Relaxed crystal structures

Li2SrHg2 (I4/mmm), relaxed in PBEsol:
{"group": "I4/mmm", "cell": {"a": 3.651, "c": 17}, "sites": [["Sr", "2a", 0, 0, 0], ["Hg", "4e", 0, 0, 0.3723], ["Li", "4e", 0, 0, 0.2033]]}
